Relaxed structures: Ca6SnO8

Hydrostatic pressure was applied to Ca6SnO8. The atoms and the lattice relaxed at each pressure.

Ca6SnO8 (Fm-3m), relaxed in r2SCAN (VASP):
{"group": "Fm-3m", "cell": {"a": 9.549}, "sites": [["Ca", "24d", 0, 0.25, 0.25], ["O", "8c", 0.25, 0.25, 0.25], ["O", "24e", 0, 0, 0.2207], ["Sn", "4a", 0, 0, 0]]}

Ca6SnO8 (Fm-3m), relaxed in LDA (GPAW):
{"group": "Fm-3m", "cell": {"a": 9.379}, "sites": [["Ca", "24d", 0, 0.25, 0.25], ["O", "8c", 0.25, 0.25, 0.25], ["O", "24e", 0, 0, 0.222], ["Sn", "4a", 0, 0, 0]]}

Ca6SnO8 (Fm-3m), relaxed in r2SCAN+D3(BJ) (VASP):
{"group": "Fm-3m", "cell": {"a": 9.5}, "sites": [["Ca", "24d", 0, 0.25, 0.25], ["O", "8c", 0.25, 0.25, 0.25], ["O", "24e", 0, 0, 0.2213], ["Sn", "4a", 0, 0, 0]]}

Ca6SnO8 (Fm-3m), relaxed in HSE06 (VASP):
{"group": "Fm-3m", "cell": {"a": 9.543}, "sites": [["Ca", "24d", 0, 0.25, 0.25], ["O", "8c", 0.25, 0.25, 0.25], ["O", "24e", 0, 0, 0.22], ["Sn", "4a", 0, 0, 0]]}

Ca6SnO8 (Fm-3m), at 1.5 GPa, relaxed in r2SCAN (VASP):
{"group": "Fm-3m", "cell": {"a": 9.506}, "sites": [["Ca", "24d", 0, 0.25, 0.25], ["O", "8c", 0.25, 0.25, 0.25], ["O", "24e", 0, 0, 0.2213], ["Sn", "4a", 0, 0, 0]]}

Ca6SnO8 (Fm-3m), at 1.5 GPa, relaxed in PBEsol (VASP):
{"group": "Fm-3m", "cell": {"a": 9.451}, "sites": [["Ca", "24d", 0, 0.25, 0.25], ["O", "8c", 0.25, 0.25, 0.25], ["O", "24e", 0, 0, 0.223], ["Sn", "4a", 0, 0, 0]]}

Ca6SnO8 (Fm-3m), at 1.5 GPa, relaxed in r2SCAN+D3(BJ) (VASP):
{"group": "Fm-3m", "cell": {"a": 9.458}, "sites": [["Ca", "24d", 0, 0.25, 0.25], ["O", "8c", 0.25, 0.25, 0.25], ["O", "24e", 0, 0, 0.2219], ["Sn", "4a", 0, 0, 0]]}

Ca6SnO8 (Fm-3m), at 1.5 GPa, relaxed in HSE06 (VASP):
{"group": "Fm-3m", "cell": {"a": 9.5}, "sites": [["Ca", "24d", 0, 0.25, 0.25], ["O", "8c", 0.25, 0.25, 0.25], ["O", "24e", 0, 0, 0.2206], ["Sn", "4a", 0, 0, 0]]}

Ca6SnO8 (Fm-3m), at 1.5 GPa, relaxed in LDA (SIESTA):
{"group": "Fm-3m", "cell": {"a": 9.354}, "sites": [["Ca", "24d", 0, 0.25, 0.25], ["O", "8c", 0.25, 0.25, 0.25], ["O", "24e", 0, 0, 0.225], ["Sn", "4a", 0, 0, 0]]}

Ca6SnO8 (Fm-3m), at 3 GPa, relaxed in r2SCAN (VASP):
{"group": "Fm-3m", "cell": {"a": 9.466}, "sites": [["Ca", "24d", 0, 0.25, 0.25], ["O", "8c", 0.25, 0.25, 0.25], ["O", "24e", 0, 0, 0.2219], ["Sn", "4a", 0, 0, 0]]}

Ca6SnO8 (Fm-3m), at 3 GPa, relaxed in PBEsol (VASP):
{"group": "Fm-3m", "cell": {"a": 9.41}, "sites": [["Ca", "24d", 0, 0.25, 0.25], ["O", "8c", 0.25, 0.25, 0.25], ["O", "24e", 0, 0, 0.2235], ["Sn", "4a", 0, 0, 0]]}

Ca6SnO8 (Fm-3m), at 3 GPa, relaxed in r2SCAN+D3(BJ) (VASP):
{"group": "Fm-3m", "cell": {"a": 9.42}, "sites": [["Ca", "24d", 0, 0.25, 0.25], ["O", "8c", 0.25, 0.25, 0.25], ["O", "24e", 0, 0, 0.2224], ["Sn", "4a", 0, 0, 0]]}

Ca6SnO8 (Fm-3m), at 3 GPa, relaxed in HSE06 (VASP):
{"group": "Fm-3m", "cell": {"a": 9.459}, "sites": [["Ca", "24d", 0, 0.25, 0.25], ["O", "8c", 0.25, 0.25, 0.25], ["O", "24e", 0, 0, 0.2211], ["Sn", "4a", 0, 0, 0]]}

Ca6SnO8 (Fm-3m), at 3 GPa, relaxed in LDA (SIESTA):
{"group": "Fm-3m", "cell": {"a": 9.316}, "sites": [["Ca", "24d", 0, 0.25, 0.25], ["O", "8c", 0.25, 0.25, 0.25], ["O", "24e", 0, 0, 0.2255], ["Sn", "4a", 0, 0, 0]]}

Ca6SnO8 (Fm-3m), at 4.5 GPa, relaxed in r2SCAN (VASP):
{"group": "Fm-3m", "cell": {"a": 9.428}, "sites": [["Ca", "24d", 0, 0.25, 0.25], ["O", "8c", 0.25, 0.25, 0.25], ["O", "24e", 0, 0, 0.2224], ["Sn", "4a", 0, 0, 0]]}

Ca6SnO8 (Fm-3m), at 4.5 GPa, relaxed in PBEsol (VASP):
{"group": "Fm-3m", "cell": {"a": 9.372}, "sites": [["Ca", "24d", 0, 0.25, 0.25], ["O", "8c", 0.25, 0.25, 0.25], ["O", "24e", 0, 0, 0.2241], ["Sn", "4a", 0, 0, 0]]}

Ca6SnO8 (Fm-3m), at 4.5 GPa, relaxed in LDA (GPAW):
{"group": "Fm-3m", "cell": {"a": 9.269}, "sites": [["Ca", "24d", 0, 0.25, 0.25], ["O", "8c", 0.25, 0.25, 0.25], ["O", "24e", 0, 0, 0.2237], ["Sn", "4a", 0, 0, 0]]}

Ca6SnO8 (Fm-3m), at 4.5 GPa, relaxed in r2SCAN+D3(BJ) (VASP):
{"group": "Fm-3m", "cell": {"a": 9.383}, "sites": [["Ca", "24d", 0, 0.25, 0.25], ["O", "8c", 0.25, 0.25, 0.25], ["O", "24e", 0, 0, 0.223], ["Sn", "4a", 0, 0, 0]]}

Ca6SnO8 (Fm-3m), at 4.5 GPa, relaxed in HSE06 (VASP):
{"group": "Fm-3m", "cell": {"a": 9.42}, "sites": [["Ca", "24d", 0, 0.25, 0.25], ["O", "8c", 0.25, 0.25, 0.25], ["O", "24e", 0, 0, 0.2217], ["Sn", "4a", 0, 0, 0]]}
